Relaxed surfaces of NiBi2Pb (Pnma)

Miller indices refer to the conventional cell with roughly a = 8.9 Å, b = 4.1 Å, c = 11.5 Å. A slab's termination, or an adsorbate's site, needn't be the most stable one. Unless it was free, the lattice is the bulk crystal's, which may come from another functional.

A (101) slab (16 Bi, 8 Ni and 8 Pb atoms), relaxed in r2SCAN:
32
Lattice="4.0534 0 0 0 14.8773 0 0 0 28.4146" pbc="T T F"
Pb 3.04 3.652 7.208
Bi 1.013 11.783 8.496
Bi 1.013 5.837 8.64
Pb 3.04 9.121 8.825
Bi 1.013 2.632 9.598
Ni 3.04 4.44 9.79
Bi 3.04 14.107 9.87
Ni 3.04 11.412 10.285
Ni 1.013 12.731 11.07
Ni 1.013 4.883 11.237
Bi 1.013 10.002 11.349
Bi 3.04 6.665 11.387
Bi 3.04 3.469 12.33
Pb 1.013 0.216 12.431
Bi 3.04 12.429 12.834
Pb 1.013 5.691 13.902
Pb 3.04 9.186 14.513
Bi 1.013 2.448 15.581
Pb 3.04 14.662 15.984
Bi 1.013 11.409 16.084
Bi 1.013 8.212 17.027
Bi 3.04 4.875 17.066
Ni 3.04 9.994 17.178
Ni 3.04 2.146 17.345
Ni 1.013 3.465 18.129
Bi 1.013 0.77 18.545
Ni 1.013 10.437 18.624
Bi 3.04 12.245 18.817
Pb 1.013 5.756 19.59
Bi 3.04 9.04 19.775
Bi 3.04 3.094 19.919
Pb 1.013 11.225 21.207

A (001) slab (8 Bi, 4 Ni and 4 Pb atoms), relaxed in r2SCAN:
16
Lattice="4.0534 0 0 0 9.0356 0 0 0 24.4639" pbc="T T F"
Bi 1.013 8.363 7.156
Pb 3.04 5.799 7.984
Bi 3.04 1.861 8.103
Ni 3.04 8.316 8.99
Ni 1.013 0.709 9.523
Bi 1.013 7.09 10.289
Pb 1.013 3.284 10.438
Bi 3.04 0.721 11.308
Bi 3.04 5.239 13.155
Pb 1.013 7.802 14.026
Bi 1.013 2.572 14.175
Ni 1.013 5.227 14.941
Ni 3.04 3.798 15.474
Bi 3.04 6.379 16.361
Pb 3.04 1.282 16.48
Bi 1.013 3.845 17.307

A (103) slab (24 Bi, 12 Ni and 12 Pb atoms), relaxed in r2SCAN:
48
Lattice="4.0534 0 0 0 29.5713 0 0 0 26.5407" pbc="T T F"
Pb 3.04 29.542 7.148
Bi 1.013 2.6 7.356
Bi 1.013 15.953 7.945
Bi 3.04 18.646 8.092
Ni 3.04 1.875 9.037
Bi 3.04 4.591 9.256
Pb 3.04 13.759 9.51
Bi 1.013 0.208 9.739
Ni 3.04 16.45 9.713
Ni 1.013 17.961 9.793
Pb 1.013 20.669 9.877
Ni 1.013 2.96 10.082
Pb 3.04 8.197 10.764
Bi 1.013 10.835 11.076
Bi 1.013 15.692 11.327
Bi 3.04 18.574 11.472
Bi 1.013 24.135 11.501
Bi 3.04 26.834 11.605
Bi 3.04 2.243 11.721
Pb 1.013 4.944 11.944
Ni 3.04 10.114 12.731
Bi 3.04 12.832 13.131
Pb 3.04 21.945 13.146
Ni 3.04 24.655 13.235
Ni 1.013 26.205 13.306
Bi 1.013 8.457 13.41
Pb 1.013 28.915 13.394
Ni 1.013 11.175 13.809
Pb 3.04 16.345 14.597
Bi 1.013 19.046 14.819
Bi 1.013 24.026 14.936
Bi 3.04 26.725 15.04
Bi 1.013 2.715 15.068
Bi 3.04 5.597 15.213
Bi 3.04 10.454 15.465
Pb 1.013 13.092 15.776
Ni 3.04 18.329 16.458
Pb 3.04 0.619 16.664
Ni 3.04 3.328 16.747
Ni 1.013 4.839 16.827
Bi 3.04 21.081 16.802
Pb 1.013 7.53 17.031
Bi 1.013 16.698 17.285
Ni 1.013 19.414 17.504
Bi 1.013 2.642 18.448
Bi 3.04 5.336 18.596
Bi 3.04 18.689 19.185
Pb 1.013 21.318 19.392

A (102) slab (24 Bi, 12 Ni and 12 Pb atoms), relaxed in r2SCAN with the first 28 atoms held:
48
Lattice="4.0534 0 0 0 21.593 0 0 0 31.6341" pbc="T T F"
Pb 3.04 14.352 11.687
Bi 3.04 2.727 12.175
Pb 3.04 8.634 12.176
Ni 3.04 17.043 12.333
Ni 1.013 18.581 12.734
Pb 1.013 5.397 12.891
Bi 1.013 11.304 12.892
Pb 1.013 21.272 13.38
Bi 1.013 16.078 13.846
Ni 3.04 10.304 14.382
Bi 3.04 18.734 14.513
Bi 1.013 8.613 14.954
Bi 3.04 12.98 15.058
Bi 1.013 2.859 15.5
Ni 1.013 11.289 15.63
Bi 3.04 5.515 16.167
Pb 3.04 0.321 16.633
Bi 3.04 10.289 17.12
Pb 3.04 16.196 17.121
Ni 3.04 3.012 17.278
Ni 1.013 4.55 17.68
Pb 1.013 12.959 17.837
Bi 1.013 18.866 17.838
Pb 1.013 7.241 18.325
Bi 1.013 2.047 18.791
Ni 3.04 17.866 19.328
Bi 3.04 4.703 19.458
Bi 1.013 16.175 19.9
Pb 3.04 1.286 7.286
Bi 1.013 3.834 7.943
Ni 3.04 2.83 9.475
Bi 1.013 1.069 9.885
Bi 3.04 5.46 10.157
Bi 1.013 16.844 10.56
Ni 1.013 3.728 10.703
Bi 3.04 19.509 11.197
Bi 3.04 20.563 20.086
Bi 1.013 10.256 20.483
Ni 1.013 18.81 20.548
Bi 3.04 13.064 21.104
Pb 3.04 7.907 21.705
Bi 3.04 17.907 22.121
Ni 3.04 10.565 22.237
Ni 1.013 12.047 22.563
Pb 1.013 20.466 22.681
Pb 1.013 14.694 23.178
Bi 1.013 9.613 23.803
Bi 3.04 12.268 24.371
